Relaxed structures from a DFT study of interstitial Cu at the inversion domain boundary of the type IDB* on (10-10) in InN (P63mc)

They can include metastable forms and reference structures, such as a clean host or a free molecule. Learned potentials proposed many of the starting structures, and made any amorphous part.

A guest at one site (CuIn144N144, charge +1), relaxed in r2SCAN:
289
Lattice="10.6427 0 0 0 11.4441 0 0 0 36.9844" pbc="T T T"
In 3.563 0.007 0.921
In 10.627 0.007 0.921
In 3.555 5.726 0.944
In 7.095 5.736 0.948
In 10.635 5.726 0.944
In 7.095 0.011 0.956
N 3.551 3.556 0.954
N 7.095 3.564 0.955
N 10.639 3.556 0.954
N 3.55 9.283 0.954
N 7.095 9.287 0.962
N 10.641 9.283 0.954
N 1.774 0.706 1.926
In 1.774 8.558 1.936
N 5.315 0.699 1.992
N 8.875 0.699 1.992
In 1.774 2.879 1.966
In 5.324 2.871 1.966
In 8.866 2.871 1.966
N 1.774 6.401 1.97
N 5.322 6.425 1.982
N 8.868 6.425 1.982
In 5.321 8.595 1.974
In 8.869 8.595 1.974
In 1.774 11.346 3.881
In 5.321 0.016 4.032
In 8.869 0.016 4.032
N 1.774 3.573 4.02
N 5.339 3.565 4.021
N 8.851 3.565 4.021
In 1.774 5.745 4.021
In 5.332 5.74 4.024
In 8.858 5.74 4.024
N 1.774 9.218 4.011
N 5.317 9.292 4.035
N 8.873 9.292 4.035
In 3.575 2.928 5.035
In 10.615 2.928 5.035
In 3.557 8.566 5.041
In 7.095 8.592 5.048
In 10.633 8.566 5.041
N 0.032 0.691 5.084
N 3.515 0.691 5.084
N 7.095 0.693 5.069
In 7.095 2.862 5.057
N 3.552 6.405 5.058
N 7.095 6.425 5.065
N 10.638 6.405 5.058
Cu 1.774 1.201 6.092
In 7.095 0.004 7.125
N 3.56 3.583 7.11
N 7.095 3.553 7.104
N 10.63 3.583 7.11
In 3.557 5.748 7.123
In 7.095 5.716 7.116
In 10.633 5.748 7.123
N 3.561 9.218 7.111
N 10.629 9.218 7.111
N 7.095 9.286 7.102
In 3.663 11.34 7.213
In 10.527 11.34 7.213
N 1.774 0.676 8.082
N 5.357 0.697 8.149
N 8.833 0.697 8.149
In 5.323 2.906 8.125
In 8.867 2.906 8.125
N 1.774 6.378 8.125
N 5.333 6.38 8.129
N 8.857 6.38 8.129
In 1.774 8.579 8.12
In 5.349 8.57 8.124
In 8.841 8.57 8.124
In 1.774 2.987 8.151
In 1.774 0.693 10.285
In 5.333 0.682 10.317
In 8.858 0.682 10.317
N 1.774 2.887 10.279
N 5.323 2.882 10.279
N 8.868 2.882 10.279
In 1.774 6.387 10.296
In 5.323 6.381 10.298
In 8.867 6.381 10.298
N 1.774 8.595 10.269
N 5.324 8.59 10.275
N 8.867 8.59 10.275
In 3.554 3.555 11.286
In 7.095 3.553 11.284
In 10.636 3.555 11.286
N 0.001 5.714 11.286
N 3.546 5.714 11.286
N 7.095 5.713 11.292
In 0 9.271 11.267
In 3.548 9.271 11.267
In 7.095 9.265 11.278
N 0.007 11.439 11.266
N 3.541 11.439 11.266
N 7.095 11.431 11.3
In 0.003 0.69 13.336
In 3.545 0.69 13.336
N 0.001 2.857 13.324
N 3.547 2.857 13.324
N 7.095 2.86 13.328
In 0 6.42 13.343
In 3.548 6.42 13.343
In 7.095 6.417 13.347
N 0 8.587 13.316
N 3.548 8.587 13.316
N 7.095 8.582 13.325
In 7.095 0.693 13.354
N 1.774 5.72 14.346
N 5.319 5.719 14.348
N 8.871 5.719 14.348
In 1.774 9.27 14.348
N 1.774 11.44 14.343
N 5.316 11.44 14.346
N 8.874 11.44 14.346
In 1.774 3.55 14.353
In 5.32 3.549 14.355
In 8.87 3.549 14.355
In 5.32 9.27 14.351
In 8.87 9.27 14.351
In 1.774 0.688 16.4
In 5.319 0.688 16.403
In 8.871 0.688 16.403
N 1.774 2.857 16.393
N 5.321 2.857 16.394
N 8.87 2.857 16.394
In 1.774 6.41 16.403
In 5.321 6.41 16.404
In 8.87 6.41 16.404
N 1.774 8.58 16.39
N 5.321 8.58 16.392
N 8.87 8.58 16.392
In 0.001 3.548 17.422
In 3.547 3.548 17.422
In 7.095 3.548 17.421
N 0.001 5.718 17.416
N 3.547 5.718 17.416
N 7.095 5.718 17.415
In 0.001 9.27 17.42
In 3.547 9.27 17.42
In 7.095 9.27 17.419
N 0.002 11.44 17.415
N 3.546 11.44 17.415
N 7.095 11.44 17.413
In 0.001 0.687 19.468
In 3.547 0.687 19.468
In 7.095 0.687 19.466
N 0 2.857 19.464
N 3.548 2.857 19.464
N 7.095 2.857 19.463
In 0 6.409 19.468
In 3.548 6.409 19.468
In 7.095 6.409 19.468
N 0 8.579 19.462
N 3.547 8.579 19.462
N 7.095 8.579 19.462
In 1.774 3.549 20.488
In 5.322 3.549 20.487
In 8.869 3.549 20.487
N 1.774 5.719 20.485
N 5.322 5.719 20.485
N 8.869 5.719 20.485
In 1.774 9.271 20.487
In 5.322 9.271 20.486
In 8.869 9.271 20.486
N 1.774 11.441 20.485
N 5.322 11.441 20.483
N 8.869 11.441 20.483
In 1.774 0.688 22.535
In 5.322 0.688 22.535
In 8.869 0.688 22.535
N 1.774 2.858 22.533
N 5.322 2.858 22.532
N 8.869 2.858 22.532
In 1.774 6.41 22.536
In 5.322 6.41 22.536
In 8.869 6.41 22.536
N 1.774 8.58 22.532
N 5.322 8.581 22.532
N 8.869 8.581 22.532
In 0 3.556 23.547
In 3.548 3.556 23.547
In 7.095 3.556 23.547
In 0 9.278 23.547
In 3.548 9.278 23.547
In 7.095 9.278 23.547
N 0 0 23.553
N 3.548 0 23.553
N 7.095 0 23.552
N 0 5.722 23.553
N 3.548 5.722 23.553
N 7.095 5.722 23.553
In 0 0.69 25.607
In 3.548 0.69 25.607
In 7.095 0.69 25.607
N 0 2.854 25.596
N 3.548 2.854 25.596
N 7.095 2.854 25.596
In 0 6.412 25.608
In 3.548 6.412 25.608
In 7.095 6.412 25.608
N 0 8.576 25.596
N 3.548 8.576 25.596
N 7.095 8.576 25.596
N 1.774 0.016 26.597
N 5.322 0.015 26.596
N 8.869 0.015 26.596
In 1.774 3.532 26.593
In 5.321 3.532 26.592
In 8.869 3.532 26.592
N 1.774 5.738 26.598
N 5.322 5.738 26.598
N 8.869 5.738 26.598
In 1.774 9.254 26.593
In 5.321 9.253 26.592
In 8.869 9.253 26.592
In 1.774 0.039 28.755
In 5.321 0.039 28.753
In 8.869 0.039 28.753
N 1.774 3.555 28.755
N 5.321 3.555 28.755
N 8.869 3.555 28.755
In 1.774 5.761 28.755
In 5.321 5.761 28.755
In 8.869 5.761 28.755
N 1.774 9.277 28.755
N 5.321 9.277 28.755
N 8.869 9.277 28.755
In 0 2.879 29.739
In 3.548 2.879 29.739
In 7.095 2.88 29.738
In 0 8.601 29.739
In 3.548 8.601 29.739
In 7.095 8.601 29.738
N 0 0.715 29.756
N 3.548 0.715 29.756
N 7.095 0.716 29.754
N 0 6.437 29.758
N 3.548 6.437 29.758
N 7.095 6.437 29.756
In -0.001 0.011 31.799
In 3.548 0.011 31.799
In 7.095 0.011 31.795
N 0 3.566 31.8
N 3.548 3.566 31.8
N 7.095 3.567 31.798
In 0 5.733 31.801
In 3.548 5.733 31.801
In 7.095 5.733 31.799
N 0 9.288 31.801
N 3.548 9.288 31.801
N 7.095 9.288 31.799
N 1.774 0.707 32.818
N 5.324 0.707 32.818
N 8.867 0.707 32.818
In 1.774 2.877 32.811
In 5.322 2.878 32.811
In 8.868 2.878 32.811
N 1.774 6.428 32.822
N 5.322 6.429 32.821
N 8.869 6.429 32.821
In 1.774 8.598 32.812
In 5.323 8.599 32.812
In 8.868 8.599 32.812
In 1.774 0.011 34.856
In 5.328 0.012 34.856
In 8.863 0.012 34.856
N 1.774 3.565 34.869
N 5.323 3.566 34.868
N 8.867 3.566 34.868
In 1.774 5.735 34.863
In 5.323 5.735 34.861
In 8.867 5.735 34.861
N 1.774 9.285 34.871
N 5.324 9.287 34.87
N 8.866 9.287 34.87
N 3.551 0.705 35.878
N 7.095 0.703 35.901
N 10.639 0.705 35.878
In 3.549 2.875 35.878
In 7.095 2.874 35.882
In 10.642 2.875 35.878
N 3.549 6.423 35.892
N 7.095 6.427 35.894
N 10.641 6.423 35.892
In 3.551 8.593 35.878
In 7.095 8.596 35.887
In 10.64 8.593 35.878

A guest at one site (CuIn144N144, charge +1), relaxed in r2SCAN:
289
Lattice="10.6427 0 0 0 11.4441 0 0 0 36.9844" pbc="T T T"
In 3.549 0.012 0.949
In 7.095 0.003 0.94
In 10.642 0.012 0.949
N 7.095 3.565 0.933
In 3.556 5.731 0.936
In 7.095 5.734 0.941
In 10.635 5.731 0.936
N 0.002 3.561 0.96
N 3.547 3.561 0.96
N 3.552 9.287 0.955
N 7.095 9.279 0.953
N 10.639 9.287 0.955
In 5.334 2.863 1.942
In 8.856 2.863 1.942
N 1.774 6.431 1.948
N 1.774 0.706 1.991
N 5.325 0.695 1.982
N 8.866 0.695 1.982
In 1.774 2.873 1.963
N 5.322 6.414 1.978
N 8.869 6.414 1.978
In 1.774 8.603 1.957
In 5.323 8.583 1.966
In 8.868 8.583 1.966
N 5.355 3.566 3.996
N 8.836 3.566 3.996
In 5.322 5.74 4.024
In 8.869 5.74 4.024
In 1.774 5.812 3.981
N 1.774 9.261 4.026
N 5.332 9.258 4.025
N 8.859 9.258 4.025
In 1.774 11.425 4.019
In 5.346 11.414 4.013
In 8.844 11.414 4.013
N 1.774 3.56 4.055
In 3.667 2.749 4.971
In 10.524 2.749 4.971
In 7.095 2.857 5.043
N 3.56 0.627 5.056
N 10.631 0.627 5.056
N 7.095 0.693 5.056
N 3.555 6.433 5.055
N 7.095 6.408 5.058
N 10.636 6.433 5.055
In 3.555 8.603 5.051
In 7.095 8.573 5.058
In 10.636 8.603 5.051
Cu 1.774 4.094 6.029
In 7.095 0.021 7.119
N 0.036 3.568 7.082
N 3.512 3.568 7.082
N 7.095 3.569 7.09
In 7.095 5.735 7.113
In 3.574 5.801 7.141
In 10.617 5.8 7.141
N 3.553 9.278 7.11
N 7.095 9.299 7.103
N 10.638 9.278 7.11
In 3.553 11.438 7.135
In 10.637 11.438 7.135
N 5.318 0.707 8.106
N 8.872 0.707 8.106
In 5.322 2.91 8.11
In 8.869 2.91 8.11
N 1.774 6.427 8.128
N 5.341 6.414 8.126
N 8.85 6.414 8.126
In 1.774 8.638 8.129
In 5.332 8.626 8.124
In 8.858 8.626 8.124
N 1.774 0.626 8.155
In 1.774 2.798 8.241
In 1.774 0.605 10.337
In 5.322 0.677 10.279
In 8.869 0.677 10.279
N 1.774 2.824 10.35
N 5.316 2.887 10.261
N 8.875 2.887 10.261
In 1.774 6.405 10.298
In 5.325 6.393 10.296
In 8.866 6.393 10.296
N 1.774 8.613 10.283
N 5.326 8.597 10.275
N 8.864 8.597 10.275
N 7.095 0.001 11.27
In 3.557 3.552 11.295
In 7.095 3.551 11.269
In 10.634 3.552 11.295
N 0.001 5.715 11.281
N 3.547 5.715 11.281
N 7.095 5.713 11.284
In 3.559 9.262 11.285
In 7.095 9.279 11.277
In 10.632 9.262 11.285
N 3.57 11.425 11.295
N 10.62 11.425 11.295
In 3.554 0.693 13.35
In 7.095 0.693 13.335
In 10.637 0.693 13.35
N 3.553 2.859 13.335
N 7.095 2.86 13.315
N 10.638 2.859 13.335
In 0 6.412 13.345
In 3.548 6.412 13.345
In 7.095 6.418 13.341
N 3.55 8.578 13.33
N 7.095 8.585 13.321
N 10.641 8.578 13.33
N 1.774 5.715 14.348
N 5.324 5.718 14.348
N 8.867 5.718 14.348
N 1.774 11.44 14.345
In 1.774 3.545 14.357
In 5.328 3.548 14.357
In 8.863 3.548 14.357
In 1.774 9.269 14.354
In 5.324 9.269 14.356
In 8.867 9.269 14.356
N 5.327 11.439 14.35
N 8.863 11.439 14.35
In 1.774 0.686 16.403
In 5.324 0.687 16.405
In 8.867 0.687 16.405
N 1.774 2.855 16.397
N 5.324 2.856 16.397
N 8.867 2.856 16.397
In 1.774 6.409 16.403
In 5.322 6.409 16.404
In 8.869 6.409 16.404
N 1.774 8.578 16.395
N 5.322 8.578 16.396
N 8.868 8.578 16.396
In 0 3.547 17.422
In 3.548 3.547 17.422
In 7.095 3.548 17.427
N 0 5.716 17.416
N 3.548 5.716 17.416
N 7.095 5.717 17.418
In 0 9.269 17.422
In 3.548 9.269 17.422
In 7.095 9.269 17.425
N 0 11.439 17.416
N 3.548 11.439 17.416
N 7.095 11.438 17.42
In 0 0.686 19.469
In 3.548 0.686 19.469
In 7.095 0.686 19.472
N 0 2.856 19.465
N 3.548 2.856 19.465
N 7.095 2.856 19.468
In 0 6.408 19.469
In 3.548 6.408 19.469
In 7.095 6.408 19.47
N 0 8.578 19.465
N 3.548 8.578 19.465
N 7.095 8.578 19.467
In 1.774 3.548 20.488
In 5.321 3.549 20.489
In 8.87 3.549 20.489
N 1.774 5.718 20.485
N 5.321 5.718 20.486
N 8.87 5.718 20.486
In 1.774 9.27 20.488
In 5.321 9.27 20.489
In 8.87 9.27 20.489
N 1.774 11.44 20.486
N 5.321 11.44 20.487
N 8.87 11.44 20.487
In 1.774 0.688 22.536
In 5.321 0.688 22.537
In 8.869 0.688 22.537
N 1.774 2.858 22.534
N 5.321 2.858 22.535
N 8.869 2.858 22.535
In 1.774 6.41 22.536
In 5.321 6.41 22.537
In 8.869 6.41 22.537
N 1.774 8.58 22.534
N 5.321 8.58 22.535
N 8.869 8.58 22.535
In 0 3.555 23.548
In 3.548 3.555 23.548
In 7.095 3.555 23.549
In 0 9.277 23.549
In 3.548 9.277 23.549
In 7.095 9.277 23.549
N 0.001 0 23.555
N 3.547 0 23.555
N 7.095 0 23.555
N 0 5.722 23.554
N 3.548 5.722 23.554
N 7.095 5.722 23.554
In 0 0.69 25.609
In 3.548 0.69 25.609
In 7.095 0.69 25.609
N 0 2.854 25.598
N 3.548 2.854 25.598
N 7.095 2.854 25.598
In 0 6.413 25.608
In 3.548 6.413 25.608
In 7.095 6.413 25.609
N 0 8.576 25.598
N 3.548 8.576 25.598
N 7.095 8.576 25.598
N 1.774 0.016 26.599
N 5.322 0.016 26.599
N 8.869 0.016 26.599
In 1.774 3.532 26.593
In 5.322 3.532 26.593
In 8.869 3.532 26.593
N 1.774 5.738 26.598
N 5.322 5.738 26.598
N 8.869 5.738 26.598
In 1.774 9.254 26.593
In 5.322 9.254 26.593
In 8.869 9.254 26.593
In 1.774 0.039 28.756
In 5.322 0.039 28.756
In 8.869 0.039 28.756
N 1.774 3.555 28.755
N 5.322 3.555 28.756
N 8.869 3.555 28.756
In 1.774 5.762 28.754
In 5.321 5.762 28.755
In 8.869 5.762 28.755
N 1.774 9.277 28.756
N 5.321 9.277 28.756
N 8.869 9.277 28.756
In 0.001 2.879 29.738
In 3.547 2.879 29.738
In 7.095 2.879 29.739
In 0 8.602 29.739
In 3.548 8.602 29.739
In 7.095 8.602 29.739
N 0 0.715 29.758
N 3.548 0.715 29.758
N 7.095 0.715 29.758
N 0 6.438 29.756
N 3.548 6.438 29.756
N 7.095 6.438 29.756
In 0.001 0.011 31.801
In 3.547 0.011 31.801
In 7.095 0.011 31.801
N 0.002 3.567 31.799
N 3.546 3.567 31.799
N 7.095 3.566 31.801
In 0.001 5.734 31.799
In 3.547 5.734 31.799
In 7.095 5.733 31.798
N 0.001 9.289 31.801
N 3.547 9.289 31.801
N 7.095 9.289 31.8
N 1.774 0.707 32.824
N 5.321 0.707 32.822
N 8.87 0.707 32.822
In 1.774 2.877 32.812
In 5.32 2.877 32.809
In 8.871 2.877 32.809
N 1.774 6.429 32.82
N 5.322 6.429 32.818
N 8.869 6.429 32.818
In 1.774 8.6 32.813
In 5.321 8.6 32.811
In 8.869 8.6 32.811
In 1.774 0.012 34.863
In 5.32 0.012 34.861
In 8.871 0.012 34.861
N 1.774 3.567 34.87
N 5.318 3.566 34.866
N 8.873 3.566 34.866
In 1.774 5.737 34.859
In 5.322 5.736 34.857
In 8.868 5.736 34.857
N 1.774 9.288 34.871
N 5.321 9.288 34.868
N 8.869 9.288 34.868
N 0.001 0.704 35.896
N 3.547 0.704 35.896
N 7.095 0.702 35.889
In 0.002 2.873 35.879
In 3.546 2.873 35.879
In 7.095 2.871 35.865
N 3.549 6.427 35.887
N 7.095 6.426 35.888
N 10.642 6.427 35.887
In -0.001 8.597 35.881
In 3.549 8.597 35.881
In 7.095 8.595 35.879
